Relaxed structures from a DFT study of these cases:
- an N vacancy with added F near the interface of pseudomorphic Al0.25Ga0.75N on GaN(0001)
- an N vacancy near the interface of pseudomorphic Al0.25Ga0.75N on GaN(0001)

They can include metastable forms and reference structures, such as a clean host or a free molecule. Learned potentials proposed many of the starting structures, and made any amorphous part.

A periodic cell (Al20FGa140N160, charge +1), relaxed in HSE06:
321
Lattice="12.7344 0 0 0 11.0283 0 0 0 25.7721" pbc="T T T"
N 3.183 1.792 0.617
N 12.691 7.377 0.616
N 6.359 1.841 0.705
N 9.541 1.838 0.66
N 12.721 1.803 0.672
N 4.804 4.607 0.661
N 7.948 4.595 0.703
N 11.105 4.605 0.673
N 6.361 7.35 0.661
N 3.207 7.376 0.66
N 9.537 7.353 0.704
N 1.586 10.1 0.701
N 4.774 10.104 0.703
N 7.952 10.107 0.707
N 11.124 10.105 0.702
N 1.579 4.59 0.758
Ga 3.262 3.615 1.196
Ga 12.643 3.625 1.231
Ga 1.576 6.536 1.194
Ga 1.591 0.911 1.315
Ga 4.774 0.908 1.326
Ga 7.954 0.918 1.328
Ga 11.117 0.908 1.324
Ga 6.369 3.675 1.339
Ga 9.528 3.668 1.325
Ga 4.775 6.435 1.319
Ga 7.944 6.435 1.328
Ga 11.132 6.441 1.316
Ga 3.185 9.198 1.337
Ga 6.363 9.179 1.329
Ga 9.538 9.187 1.34
Ga 12.717 9.195 1.324
N 3.228 3.631 3.143
N 1.573 6.5 3.14
N 12.683 3.649 3.21
Ga 1.58 4.591 3.157
N 1.589 0.923 3.28
N 4.764 0.916 3.289
N 7.953 0.918 3.289
N 11.134 0.918 3.285
N 6.354 3.676 3.298
N 9.542 3.675 3.286
N 4.753 6.424 3.288
N 7.946 6.433 3.289
N 11.142 6.433 3.281
N 3.175 9.184 3.296
N 6.357 9.181 3.29
N 9.543 9.187 3.296
N 12.726 9.187 3.288
Ga 3.176 1.847 3.913
Ga 6.36 1.835 3.925
Ga 9.542 1.836 3.926
Ga 12.73 1.833 3.911
Ga 4.748 4.583 3.917
Ga 7.949 4.596 3.924
Ga 11.133 4.598 3.911
Ga 0.002 7.345 3.912
Ga 3.156 7.34 3.916
Ga 6.351 7.345 3.93
Ga 9.542 7.349 3.924
Ga 1.585 10.109 3.923
Ga 4.769 10.104 3.924
Ga 7.949 10.105 3.925
Ga 11.133 10.107 3.922
F 1.989 4.845 5.029
N 6.362 1.838 5.885
N 9.547 1.839 5.884
N 12.732 1.843 5.875
N 3.178 1.855 5.886
N 4.751 4.58 5.894
N 7.954 4.598 5.882
N 11.144 4.595 5.875
N 0.011 7.343 5.886
N 3.155 7.345 5.894
N 6.349 7.343 5.888
N 9.55 7.347 5.884
N 1.587 10.116 5.886
N 4.771 10.106 5.883
N 7.952 10.105 5.884
N 11.136 10.107 5.881
N 1.602 4.603 6.424
Ga 1.589 0.923 6.533
Ga 4.779 0.908 6.524
Ga 7.954 0.915 6.524
Ga 11.131 0.911 6.522
Ga 6.372 3.676 6.526
Ga 9.536 3.676 6.522
Ga 4.759 6.427 6.536
Ga 7.952 6.434 6.525
Ga 11.14 6.435 6.531
Ga 3.184 9.2 6.528
Ga 6.363 9.185 6.525
Ga 9.543 9.187 6.524
Ga 12.724 9.202 6.524
Ga 12.635 3.622 6.598
Ga 3.298 3.597 6.698
Ga 1.578 6.577 6.701
N 1.594 0.924 8.488
N 4.775 0.919 8.481
N 7.959 0.922 8.478
N 11.146 0.925 8.477
N 6.37 3.68 8.485
N 9.556 3.682 8.477
N 12.733 3.677 8.531
N 4.768 6.432 8.493
N 7.958 6.434 8.479
N 11.146 6.437 8.486
N 3.184 9.194 8.488
N 6.366 9.19 8.479
N 9.55 9.193 8.48
N 12.73 9.195 8.481
N 3.215 3.658 8.604
N 1.589 6.474 8.606
Ga 0.001 1.827 9.149
Ga 6.369 1.839 9.125
Ga 9.55 1.842 9.118
Ga 7.965 4.598 9.124
Ga 11.132 4.606 9.148
Ga 6.369 7.354 9.122
Ga 9.546 7.354 9.123
Ga 1.588 10.11 9.129
Ga 4.781 10.112 9.126
Ga 7.957 10.112 9.12
Ga 11.138 10.116 9.123
Ga 3.19 1.808 9.175
Ga 1.601 4.603 9.181
Ga 4.804 4.607 9.176
Ga 3.206 7.374 9.178
Ga 12.708 7.377 9.175
N 0 1.835 11.094
N 3.184 1.828 11.11
N 6.367 1.838 11.079
N 9.551 1.842 11.069
N 1.595 4.599 11.116
N 4.783 4.604 11.115
N 7.963 4.598 11.078
N 11.138 4.602 11.093
N 3.193 7.358 11.116
N 6.368 7.354 11.073
N 9.549 7.352 11.077
N 12.723 7.361 11.11
N 1.587 10.111 11.084
N 4.779 10.113 11.08
N 7.956 10.113 11.074
N 11.143 10.115 11.077
Ga 1.59 0.916 11.742
Ga 4.782 0.917 11.736
Ga 7.961 0.922 11.718
Ga 11.135 0.922 11.726
Ga 3.19 3.673 11.74
Ga 6.376 3.675 11.722
Ga 9.548 3.675 11.726
Ga 12.73 3.676 11.726
Ga 1.589 6.444 11.74
Ga 4.787 6.442 11.746
Ga 7.957 6.436 11.721
Ga 11.135 6.438 11.739
Ga 3.185 9.202 11.726
Ga 6.369 9.19 11.72
Ga 9.549 9.193 11.707
Ga 12.729 9.199 11.736
N 1.618 0.937 13.692
N 4.748 0.937 13.688
N 7.989 0.938 13.675
N 11.109 0.938 13.68
N 3.184 3.642 13.692
N 9.549 3.642 13.68
N 6.369 3.676 13.663
N 12.731 3.677 13.666
N 1.56 6.454 13.692
N 4.807 6.454 13.695
N 7.927 6.452 13.678
N 11.168 6.452 13.69
N 3.182 9.196 13.666
N 6.366 9.157 13.677
N 9.549 9.192 13.652
N 12.732 9.161 13.689
Al 3.184 1.838 14.289
Ga 6.37 1.84 14.301
Al 9.548 1.839 14.283
Ga 12.73 1.841 14.304
Ga 1.589 4.596 14.304
Ga 4.779 4.595 14.304
Ga 7.958 4.597 14.3
Ga 11.14 4.595 14.303
Ga 3.183 7.358 14.305
Al 6.369 7.355 14.288
Ga 9.547 7.357 14.299
Al 12.731 7.355 14.289
Ga 1.591 10.111 14.309
Ga 4.775 10.109 14.303
Ga 7.96 10.11 14.293
Ga 11.136 10.111 14.3
N 3.182 1.839 16.18
N 9.548 1.839 16.175
N 6.366 7.354 16.178
N 12.731 7.353 16.18
N 7.987 10.093 16.247
N 6.366 1.874 16.253
N 12.731 1.874 16.255
N 1.559 4.578 16.256
N 4.804 4.579 16.256
N 7.927 4.579 16.252
N 11.169 4.579 16.255
N 3.181 7.388 16.256
N 9.548 7.389 16.251
N 1.619 10.093 16.259
N 4.744 10.092 16.254
N 11.108 10.094 16.252
Al 6.366 3.677 16.849
Al 9.546 9.192 16.847
Ga 1.596 0.925 16.855
Ga 4.766 0.924 16.854
Ga 7.964 0.923 16.851
Ga 11.131 0.924 16.853
Ga 3.181 3.669 16.855
Ga 9.547 3.668 16.853
Al 12.731 3.677 16.851
Ga 1.581 6.438 16.855
Ga 4.781 6.439 16.854
Ga 7.95 6.439 16.852
Ga 11.146 6.439 16.854
Al 3.182 9.191 16.851
Ga 6.367 9.184 16.852
Ga 12.729 9.183 16.854
N 6.364 3.676 18.739
N 12.73 3.677 18.742
N 3.181 9.19 18.74
N 9.545 9.191 18.737
N 1.62 0.94 18.811
N 4.739 0.938 18.808
N 7.988 0.937 18.805
N 11.105 0.938 18.808
N 3.179 3.639 18.811
N 9.546 3.638 18.808
N 1.555 6.451 18.811
N 4.804 6.452 18.81
N 7.923 6.452 18.806
N 11.17 6.452 18.81
N 6.365 9.154 18.806
N 12.729 9.152 18.808
Al 3.181 1.839 19.407
Ga 6.365 1.845 19.404
Al 9.545 1.838 19.405
Ga 12.729 1.847 19.407
Ga 1.581 4.591 19.409
Ga 4.779 4.59 19.406
Ga 7.949 4.593 19.404
Ga 11.144 4.591 19.407
Ga 3.179 7.36 19.407
Al 6.365 7.354 19.404
Ga 9.545 7.362 19.405
Al 12.73 7.352 19.407
Ga 1.594 10.105 19.401
Ga 4.767 10.105 19.404
Ga 7.962 10.106 19.408
Ga 11.129 10.105 19.404
N 3.181 1.838 21.298
N 9.543 1.837 21.293
N 6.366 7.354 21.292
N 12.73 7.352 21.298
N 6.365 1.873 21.36
N 12.726 1.875 21.367
N 1.554 4.575 21.372
N 4.803 4.574 21.367
N 7.922 4.578 21.361
N 11.169 4.574 21.367
N 3.177 7.389 21.367
N 9.542 7.391 21.362
N 1.619 10.089 21.357
N 4.741 10.089 21.36
N 7.986 10.091 21.366
N 11.102 10.09 21.361
Ga 1.593 0.919 21.95
Ga 4.783 6.44 21.948
Ga 4.769 0.92 21.954
Ga 7.961 0.921 21.964
Ga 11.124 0.92 21.956
Ga 3.179 3.667 21.962
Al 6.366 3.672 21.956
Ga 9.541 3.665 21.957
Al 12.728 3.675 21.966
Ga 1.579 6.437 21.962
Ga 7.946 6.437 21.962
Ga 11.138 6.439 21.951
Al 3.179 9.195 21.955
Ga 6.363 9.181 21.963
Al 9.543 9.19 21.964
Ga 12.727 9.187 21.953
N 6.369 3.67 23.849
N 3.179 9.199 23.848
N 1.618 0.929 23.905
N 4.745 0.933 23.91
N 7.986 0.936 23.924
N 11.093 0.934 23.914
N 3.178 3.635 23.933
N 9.538 3.632 23.914
N 12.727 3.675 23.87
N 1.551 6.453 23.933
N 4.813 6.457 23.903
N 7.918 6.45 23.922
N 11.16 6.455 23.906
N 6.363 9.149 23.923
N 9.541 9.189 23.86
N 12.725 9.159 23.909
Al 3.181 1.815 24.496
Ga 6.362 1.841 24.518
Al 9.541 1.836 24.527
Ga 12.725 1.821 24.49
Ga 1.58 4.591 24.513
Ga 4.793 4.601 24.485
Ga 7.948 4.591 24.517
Ga 11.122 4.6 24.491
Ga 3.197 7.368 24.484
Al 6.365 7.353 24.529
Ga 9.538 7.358 24.518
Al 12.709 7.364 24.496
Ga 1.589 10.102 24.513
Ga 4.77 10.106 24.517
Ga 7.956 10.106 24.522
Ga 11.127 10.105 24.516

A periodic cell (Al20FGa140N160, charge +1), relaxed in HSE06:
321
Lattice="12.7344 0 0 0 11.0283 0 0 0 25.7721" pbc="T T T"
N 6.369 7.356 0.65
N 3.19 1.85 0.658
N 6.367 1.838 0.702
N 9.546 1.825 0.659
N 12.728 1.842 0.71
N 1.585 4.589 0.702
N 4.773 4.596 0.702
N 7.947 4.587 0.704
N 11.13 4.595 0.732
N 9.553 7.342 0.732
N 3.208 7.372 0.682
N 12.732 7.354 0.721
N 1.619 10.129 0.687
N 4.783 10.115 0.703
N 7.964 10.099 0.705
N 11.134 10.112 0.704
Ga 1.603 0.943 1.313
Ga 4.772 0.926 1.322
Ga 7.956 0.912 1.322
Ga 11.131 0.923 1.333
Ga 3.183 3.677 1.328
Ga 6.358 3.671 1.339
Ga 9.527 3.651 1.328
Ga 12.725 3.677 1.342
Ga 1.637 6.429 1.266
Ga 4.792 6.436 1.31
Ga 7.937 6.425 1.323
Ga 0.018 9.236 1.268
Ga 3.198 9.202 1.327
Ga 6.37 9.182 1.323
Ga 9.55 9.184 1.343
Ga 11.133 6.423 1.375
N 1.728 6.439 3.228
N 0.073 9.321 3.235
N 4.764 0.926 3.285
N 7.932 0.887 3.28
N 11.136 0.903 3.299
N 1.61 0.974 3.276
N 9.476 3.589 3.277
N 3.161 3.701 3.292
N 6.338 3.66 3.294
N 12.719 3.68 3.3
N 4.794 6.424 3.27
N 7.876 6.404 3.273
N 3.2 9.206 3.295
N 6.363 9.179 3.286
N 9.553 9.179 3.301
N 10.88 6.274 3.382
Ga 0.336 7.555 3.735
Ga 6.359 1.829 3.923
Ga 9.514 1.782 3.928
Ga 12.729 1.834 3.923
Ga 3.195 1.874 3.919
Ga 11.067 4.447 3.946
Ga 1.559 4.623 3.924
Ga 4.764 4.596 3.921
Ga 7.928 4.572 3.924
Ga 6.345 7.348 3.928
Ga 3.274 7.37 3.915
Ga 9.403 7.361 3.942
Ga 4.794 10.125 3.924
Ga 7.948 10.098 3.927
Ga 11.149 10.084 3.926
Ga 1.659 10.202 3.916
N 11.74 6.718 4.541
N 6.354 1.827 5.883
N 9.509 1.782 5.883
N 12.731 1.826 5.885
N 3.193 1.853 5.879
N 11.054 4.439 5.896
N 1.567 4.605 5.887
N 4.757 4.599 5.885
N 7.921 4.574 5.885
N 3.22 7.362 5.878
N 6.336 7.354 5.883
N 9.399 7.356 5.891
N 4.775 10.112 5.884
N 7.946 10.094 5.884
N 11.143 10.088 5.887
N 1.628 10.159 5.879
F 0.424 7.608 6.235
Ga 10.984 6.332 6.296
Ga 4.773 0.916 6.528
Ga 7.927 0.888 6.534
Ga 11.114 0.934 6.522
Ga 1.613 0.971 6.535
Ga 9.472 3.605 6.545
Ga 3.188 3.665 6.528
Ga 6.34 3.658 6.526
Ga 12.699 3.665 6.531
Ga 4.802 6.427 6.54
Ga 7.885 6.404 6.545
Ga 3.199 9.202 6.539
Ga 6.361 9.182 6.528
Ga 9.527 9.17 6.532
Ga 1.831 6.323 6.638
Ga 0.031 9.473 6.638
N 11.164 6.443 8.313
N 1.591 0.927 8.484
N 4.767 0.915 8.481
N 7.947 0.91 8.486
N 11.134 0.92 8.475
N 3.177 3.676 8.479
N 6.351 3.668 8.483
N 9.527 3.665 8.489
N 12.733 3.674 8.48
N 1.621 6.419 8.518
N 4.773 6.431 8.489
N 7.945 6.419 8.49
N 0.003 9.229 8.517
N 3.18 9.19 8.489
N 6.362 9.184 8.481
N 9.55 9.191 8.48
Ga 3.186 1.84 9.13
Ga 6.36 1.832 9.128
Ga 9.538 1.832 9.128
Ga 12.724 1.837 9.126
Ga 4.769 4.592 9.131
Ga 7.942 4.586 9.131
Ga 11.131 4.611 9.066
Ga 9.565 7.336 9.067
Ga 12.724 7.349 9.066
Ga 6.368 7.351 9.134
Ga 4.78 10.111 9.129
Ga 7.951 10.102 9.127
Ga 11.119 10.122 9.147
Ga 1.587 4.572 9.15
Ga 3.205 7.362 9.161
Ga 1.612 10.129 9.159
N 11.136 4.606 11.034
N 9.559 7.342 11.034
N 12.729 7.351 11.026
N 3.181 1.839 11.075
N 6.363 1.833 11.079
N 9.548 1.835 11.073
N 12.729 1.835 11.075
N 1.59 4.592 11.087
N 4.768 4.596 11.081
N 7.953 4.593 11.078
N 3.186 7.353 11.095
N 6.365 7.352 11.078
N 1.593 10.115 11.094
N 4.776 10.111 11.079
N 7.954 10.106 11.076
N 11.139 10.112 11.085
Ga 1.589 0.928 11.729
Ga 4.771 0.92 11.724
Ga 7.958 0.917 11.72
Ga 11.136 0.921 11.726
Ga 3.182 3.673 11.729
Ga 6.363 3.673 11.712
Ga 9.551 3.678 11.704
Ga 12.719 3.679 11.698
Ga 1.581 6.437 11.711
Ga 4.78 6.431 11.731
Ga 7.963 6.434 11.706
Ga 11.144 6.434 11.7
Ga 3.187 9.194 11.724
Ga 6.366 9.188 11.724
Ga 9.546 9.178 11.698
Ga 12.731 9.182 11.71
N 12.727 3.677 13.643
N 9.549 9.185 13.642
N 1.618 0.939 13.68
N 4.742 0.936 13.678
N 7.987 0.935 13.675
N 11.111 0.935 13.677
N 3.18 3.642 13.681
N 9.552 3.643 13.663
N 6.364 3.675 13.654
N 4.804 6.449 13.681
N 1.556 6.452 13.667
N 7.931 6.452 13.665
N 11.173 6.451 13.658
N 3.183 9.191 13.661
N 6.365 9.156 13.677
N 12.732 9.152 13.666
Al 3.181 1.838 14.285
Ga 6.366 1.839 14.296
Al 9.549 1.84 14.277
Ga 12.73 1.843 14.296
Ga 1.584 4.595 14.29
Ga 4.776 4.593 14.3
Ga 7.958 4.595 14.287
Ga 11.141 4.596 14.29
Ga 3.18 7.353 14.296
Al 6.369 7.351 14.279
Ga 9.551 7.352 14.29
Al 12.731 7.351 14.277
Ga 1.589 10.108 14.295
Ga 4.774 10.109 14.301
Ga 7.961 10.107 14.293
Ga 11.138 10.105 14.289
N 3.182 1.838 16.176
N 9.55 1.84 16.17
N 6.367 1.873 16.248
N 12.732 1.875 16.248
N 1.558 4.579 16.244
N 7.929 4.578 16.242
N 11.171 4.58 16.243
N 3.181 7.386 16.248
N 6.368 7.351 16.171
N 9.552 7.386 16.243
N 12.732 7.352 16.169
N 1.619 10.092 16.248
N 7.99 10.091 16.246
N 11.111 10.091 16.243
N 4.804 4.577 16.251
N 4.744 10.091 16.252
Ga 7.966 0.923 16.85
Ga 11.133 0.923 16.849
Al 6.368 3.676 16.846
Ga 9.55 3.669 16.85
Al 12.731 3.678 16.847
Ga 7.953 6.437 16.85
Al 3.181 9.19 16.848
Al 9.551 9.189 16.846
Ga 1.596 0.923 16.852
Ga 4.767 0.924 16.852
Ga 3.18 3.669 16.851
Ga 1.581 6.437 16.852
Ga 4.782 6.438 16.851
Ga 11.149 6.438 16.852
Ga 6.368 9.181 16.85
Ga 12.732 9.181 16.852
N 6.368 3.677 18.737
N 12.732 3.678 18.739
N 3.181 9.191 18.74
N 9.552 9.189 18.738
N 1.622 0.938 18.808
N 4.742 0.939 18.806
N 7.992 0.938 18.806
N 11.109 0.937 18.807
N 3.18 3.641 18.807
N 9.551 3.639 18.806
N 1.557 6.452 18.808
N 4.807 6.453 18.807
N 7.928 6.452 18.806
N 11.175 6.452 18.808
N 6.368 9.153 18.806
N 12.733 9.152 18.808
Al 3.183 1.839 19.406
Ga 6.368 1.846 19.407
Al 9.55 1.839 19.407
Ga 12.732 1.847 19.408
Ga 1.582 4.593 19.412
Ga 4.782 4.591 19.405
Ga 7.953 4.591 19.409
Ga 11.148 4.593 19.412
Ga 3.182 7.36 19.408
Al 6.369 7.352 19.406
Ga 9.551 7.359 19.411
Al 12.733 7.352 19.412
Ga 1.596 10.106 19.41
Ga 4.769 10.106 19.404
Ga 7.967 10.105 19.408
Ga 11.135 10.105 19.411
N 3.183 1.84 21.296
N 9.551 1.839 21.298
N 6.37 7.352 21.296
N 12.733 7.353 21.305
N 6.368 1.875 21.365
N 12.732 1.879 21.367
N 1.556 4.579 21.373
N 4.808 4.576 21.363
N 7.928 4.577 21.369
N 11.173 4.58 21.372
N 3.182 7.389 21.369
N 9.553 7.388 21.371
N 1.621 10.092 21.37
N 4.745 10.092 21.362
N 7.994 10.09 21.367
N 11.111 10.089 21.373
Ga 1.598 0.928 21.962
Ga 4.768 0.925 21.962
Ga 7.966 0.923 21.965
Ga 11.134 0.924 21.964
Ga 3.184 3.669 21.962
Al 6.367 3.676 21.965
Ga 9.55 3.668 21.97
Al 12.73 3.678 21.971
Ga 1.582 6.44 21.973
Ga 4.785 6.436 21.959
Ga 7.954 6.437 21.968
Ga 11.15 6.438 21.976
Ga 0 9.18 21.974
Al 3.186 9.194 21.959
Ga 6.368 9.183 21.962
Al 9.55 9.188 21.971
N 1.625 0.948 23.922
N 4.741 0.942 23.921
N 7.992 0.936 23.924
N 11.108 0.939 23.924
N 3.183 3.64 23.92
N 9.55 3.636 23.931
N 6.365 3.675 23.86
N 12.727 3.679 23.869
N 1.555 6.458 23.941
N 4.814 6.452 23.916
N 7.929 6.452 23.929
N 11.178 6.453 23.943
N 0.002 9.149 23.943
N 3.191 9.197 23.852
N 6.369 9.152 23.92
N 9.551 9.184 23.869
Al 3.187 1.844 24.527
Ga 6.368 1.843 24.518
Al 9.549 1.834 24.531
Ga 12.73 1.844 24.522
Ga 1.586 4.587 24.514
Ga 4.78 4.593 24.517
Ga 7.951 4.59 24.521
Ga 11.14 4.593 24.538
Ga 3.196 7.366 24.501
Al 6.37 7.354 24.523
Ga 9.551 7.353 24.537
Ga 1.609 10.117 24.504
Ga 4.777 10.112 24.516
Ga 7.963 10.105 24.52
Ga 11.132 10.11 24.517
Al 12.729 7.351 24.553

A periodic cell (Al20FGa140N160, net moment 1 μB), relaxed in HSE06:
321
Lattice="12.7344 0 0 0 11.0283 0 0 0 25.7721" pbc="T T T"
N 3.18 1.791 0.612
N 12.688 7.375 0.612
N 6.359 1.84 0.706
N 9.542 1.839 0.664
N 12.726 1.829 0.697
N 1.586 4.594 0.699
N 4.794 4.601 0.664
N 7.951 4.592 0.708
N 11.13 4.596 0.698
N 6.358 7.348 0.661
N 3.195 7.368 0.663
N 9.536 7.354 0.706
N 1.584 10.099 0.701
N 4.769 10.1 0.704
N 7.95 10.107 0.709
N 11.126 10.112 0.705
Ga 3.226 3.625 1.21
Ga 1.566 6.499 1.209
Ga 1.592 0.912 1.322
Ga 4.768 0.909 1.328
Ga 7.954 0.92 1.334
Ga 11.125 0.92 1.333
Ga 6.361 3.676 1.349
Ga 9.538 3.669 1.334
Ga 12.706 3.662 1.296
Ga 4.767 6.431 1.329
Ga 7.941 6.433 1.334
Ga 11.133 6.44 1.323
Ga 3.179 9.187 1.347
Ga 6.358 9.177 1.334
Ga 9.539 9.189 1.345
Ga 12.718 9.191 1.326
N 3.232 3.586 3.127
N 1.534 6.524 3.126
N 1.583 0.912 3.283
N 4.773 0.903 3.287
N 7.955 0.918 3.292
N 11.137 0.929 3.291
N 0.006 3.683 3.288
N 6.356 3.675 3.301
N 9.551 3.675 3.292
N 4.755 6.424 3.287
N 7.944 6.431 3.292
N 11.127 6.434 3.284
N 3.174 9.182 3.3
N 6.358 9.179 3.292
N 9.541 9.19 3.298
N 12.717 9.199 3.286
Ga 1.649 4.631 3.451
Ga 0.003 1.835 3.929
Ga 3.18 1.826 3.908
Ga 6.359 1.837 3.93
Ga 9.542 1.838 3.935
Ga 4.731 4.579 3.943
Ga 7.947 4.592 3.93
Ga 11.138 4.603 3.93
Ga 3.144 7.324 3.943
Ga 6.345 7.34 3.931
Ga 9.535 7.35 3.929
Ga 12.719 7.357 3.908
Ga 1.585 10.103 3.929
Ga 4.766 10.098 3.931
Ga 7.946 10.105 3.929
Ga 11.132 10.114 3.927
F 2.7 5.242 4.861
N 6.37 1.835 5.89
N 9.543 1.832 5.893
N 12.71 1.821 5.887
N 3.174 1.861 5.878
N 4.814 4.568 5.928
N 7.96 4.595 5.888
N 11.118 4.59 5.887
N 0.011 7.339 5.877
N 6.357 7.349 5.89
N 9.55 7.343 5.888
N 3.177 7.41 5.928
N 1.584 10.125 5.891
N 4.775 10.126 5.89
N 7.953 10.101 5.888
N 11.134 10.095 5.885
Ga 1.586 0.933 6.53
Ga 4.772 0.93 6.523
Ga 7.951 0.909 6.527
Ga 11.124 0.895 6.528
Ga 6.386 3.668 6.545
Ga 9.529 3.672 6.529
N 1.504 4.548 6.496
Ga 4.761 6.43 6.53
Ga 7.951 6.431 6.525
Ga 11.146 6.43 6.529
Ga -0.001 9.188 6.521
Ga 3.185 9.223 6.545
Ga 6.357 9.188 6.525
Ga 9.542 9.18 6.524
Ga 12.609 3.606 6.598
Ga 3.229 3.662 6.614
Ga 1.599 6.487 6.614
N 1.588 0.925 8.49
N 4.774 0.922 8.483
N 7.955 0.916 8.484
N 11.135 0.913 8.485
N 6.377 3.673 8.504
N 9.545 3.676 8.486
N 4.77 6.434 8.495
N 7.955 6.431 8.483
N 11.142 6.433 8.487
N 3.183 9.208 8.504
N 6.363 9.19 8.483
N 9.545 9.186 8.483
N 12.728 9.193 8.482
N 3.213 3.66 8.567
N 12.694 3.655 8.556
N 1.59 6.473 8.566
Ga 6.366 1.835 9.127
Ga 9.545 1.837 9.121
Ga 1.591 4.598 9.123
Ga 7.96 4.597 9.13
Ga 9.545 7.35 9.12
Ga 6.364 7.352 9.119
Ga 12.721 7.366 9.149
Ga 1.585 10.113 9.127
Ga 4.779 10.117 9.127
Ga 7.954 10.107 9.12
Ga 11.135 10.106 9.122
Ga 3.186 1.825 9.151
Ga 12.725 1.816 9.151
Ga 4.792 4.601 9.152
Ga 11.119 4.603 9.151
Ga 3.194 7.37 9.151
N 3.18 1.829 11.099
N 6.364 1.835 11.085
N 9.547 1.839 11.075
N 12.729 1.827 11.1
N 1.588 4.596 11.089
N 4.778 4.601 11.104
N 7.96 4.597 11.086
N 11.129 4.601 11.1
N 9.546 7.349 11.079
N 3.188 7.356 11.103
N 6.366 7.354 11.075
N 12.722 7.357 11.097
N 1.583 10.11 11.085
N 4.777 10.113 11.085
N 7.953 10.11 11.078
N 11.139 10.11 11.079
Ga 1.589 0.915 11.733
Ga 4.774 0.918 11.729
Ga 7.957 0.919 11.717
Ga 11.131 0.917 11.724
Ga 3.18 3.675 11.719
Ga 6.368 3.675 11.714
Ga 9.544 3.672 11.727
Ga 12.73 3.676 11.709
Ga 1.586 6.436 11.718
Ga 4.779 6.438 11.731
Ga 7.953 6.435 11.719
Ga 11.135 6.438 11.731
Ga 3.181 9.196 11.713
Ga 6.365 9.188 11.718
Ga 9.545 9.189 11.705
Ga 12.727 9.192 11.727
N 1.616 0.935 13.689
N 4.743 0.936 13.686
N 7.985 0.935 13.678
N 11.105 0.935 13.682
N 3.179 3.641 13.681
N 9.545 3.639 13.684
N 6.365 3.675 13.66
N 12.728 3.676 13.658
N 1.557 6.451 13.681
N 4.803 6.452 13.688
N 7.925 6.451 13.679
N 11.165 6.451 13.687
N 3.179 9.194 13.66
N 6.363 9.155 13.678
N 9.546 9.189 13.653
N 12.729 9.158 13.685
Al 3.18 1.839 14.282
Ga 6.365 1.839 14.296
Al 9.545 1.837 14.282
Ga 12.728 1.84 14.295
Ga 1.585 4.594 14.292
Ga 4.773 4.594 14.294
Ga 7.953 4.595 14.296
Ga 11.139 4.593 14.295
Ga 3.179 7.355 14.293
Al 6.364 7.353 14.282
Ga 9.544 7.355 14.296
Al 12.73 7.352 14.281
Ga 1.588 10.108 14.299
Ga 4.771 10.108 14.296
Ga 7.956 10.108 14.292
Ga 11.134 10.108 14.296
N 3.179 1.838 16.175
N 9.545 1.837 16.175
N 1.556 4.577 16.249
N 4.801 4.577 16.25
N 7.924 4.578 16.25
N 3.178 7.387 16.249
N 6.363 7.352 16.175
N 9.545 7.388 16.25
N 12.729 7.352 16.175
N 7.984 10.092 16.247
N 6.363 1.872 16.25
N 12.728 1.873 16.25
N 11.167 4.577 16.25
N 1.616 10.091 16.253
N 4.741 10.091 16.25
N 11.106 10.091 16.25
Ga 1.593 0.924 16.849
Ga 4.763 0.923 16.849
Ga 11.129 0.923 16.85
Ga 3.178 3.668 16.849
Al 6.362 3.676 16.845
Ga 9.545 3.667 16.85
Al 12.729 3.676 16.845
Ga 1.579 6.437 16.848
Ga 4.778 6.437 16.848
Ga 7.947 6.437 16.85
Ga 11.144 6.437 16.849
Al 3.179 9.189 16.845
Ga 6.363 9.182 16.849
Al 9.544 9.19 16.846
Ga 12.728 9.181 16.849
Ga 7.961 0.922 16.85
N 6.362 3.675 18.736
N 12.728 3.676 18.736
N 3.178 9.189 18.735
N 9.543 9.19 18.736
N 1.618 0.938 18.804
N 4.738 0.937 18.804
N 7.986 0.936 18.805
N 11.103 0.937 18.805
N 3.177 3.638 18.805
N 9.544 3.637 18.805
N 1.553 6.451 18.805
N 4.803 6.451 18.804
N 7.921 6.451 18.804
N 11.168 6.451 18.806
N 6.363 9.152 18.803
N 12.726 9.152 18.805
Al 3.178 1.837 19.404
Ga 6.363 1.844 19.404
Al 9.544 1.837 19.406
Ga 12.727 1.845 19.404
Ga 1.579 4.59 19.405
Ga 4.777 4.59 19.403
Ga 7.947 4.591 19.405
Ga 11.142 4.59 19.405
Ga 3.177 7.359 19.403
Al 6.363 7.352 19.403
Ga 9.543 7.36 19.406
Al 12.727 7.351 19.404
Ga 1.592 10.104 19.4
Ga 4.764 10.104 19.403
Ga 7.96 10.105 19.409
Ga 11.128 10.105 19.405
N 3.178 1.835 21.293
N 9.543 1.837 21.295
N 6.364 7.353 21.29
N 12.726 7.352 21.293
N 6.364 1.873 21.359
N 12.725 1.874 21.361
N 1.552 4.575 21.363
N 4.803 4.574 21.36
N 7.922 4.577 21.361
N 11.167 4.574 21.362
N 3.177 7.389 21.359
N 9.541 7.39 21.362
N 1.617 10.089 21.354
N 4.739 10.088 21.357
N 7.984 10.09 21.365
N 11.1 10.091 21.361
Ga 1.59 0.919 21.954
Ga 4.767 0.919 21.956
Ga 7.96 0.922 21.968
Ga 11.126 0.922 21.964
Ga 3.179 3.665 21.958
Al 6.365 3.672 21.96
Ga 9.542 3.666 21.965
Al 12.726 3.674 21.963
Ga 1.577 6.438 21.958
Ga 4.78 6.438 21.951
Ga 7.944 6.436 21.966
Ga 11.138 6.436 21.956
Al 3.177 9.193 21.957
Ga 6.361 9.18 21.966
Al 9.542 9.19 21.968
Ga 12.726 9.186 21.955
N 6.369 3.67 23.849
N 3.177 9.198 23.846
N 1.613 0.931 23.907
N 4.744 0.931 23.908
N 7.987 0.937 23.925
N 11.097 0.938 23.921
N 3.18 3.632 23.917
N 9.542 3.634 23.922
N 12.724 3.673 23.858
N 7.916 6.45 23.922
N 11.159 6.45 23.909
N 1.548 6.456 23.917
N 4.81 6.455 23.902
N 6.361 9.148 23.922
N 9.541 9.189 23.861
N 12.723 9.159 23.907
Al 3.179 1.817 24.5
Ga 6.361 1.841 24.524
Al 9.542 1.837 24.535
Ga 12.726 1.835 24.512
Ga 1.58 4.59 24.504
Ga 4.788 4.598 24.494
Ga 7.947 4.59 24.526
Ga 11.133 4.594 24.513
Ga 3.19 7.365 24.493
Al 6.361 7.351 24.534
Ga 9.538 7.356 24.524
Al 12.71 7.362 24.499
Ga 1.588 10.102 24.518
Ga 4.766 10.104 24.523
Ga 7.954 10.105 24.528
Ga 11.127 10.107 24.523
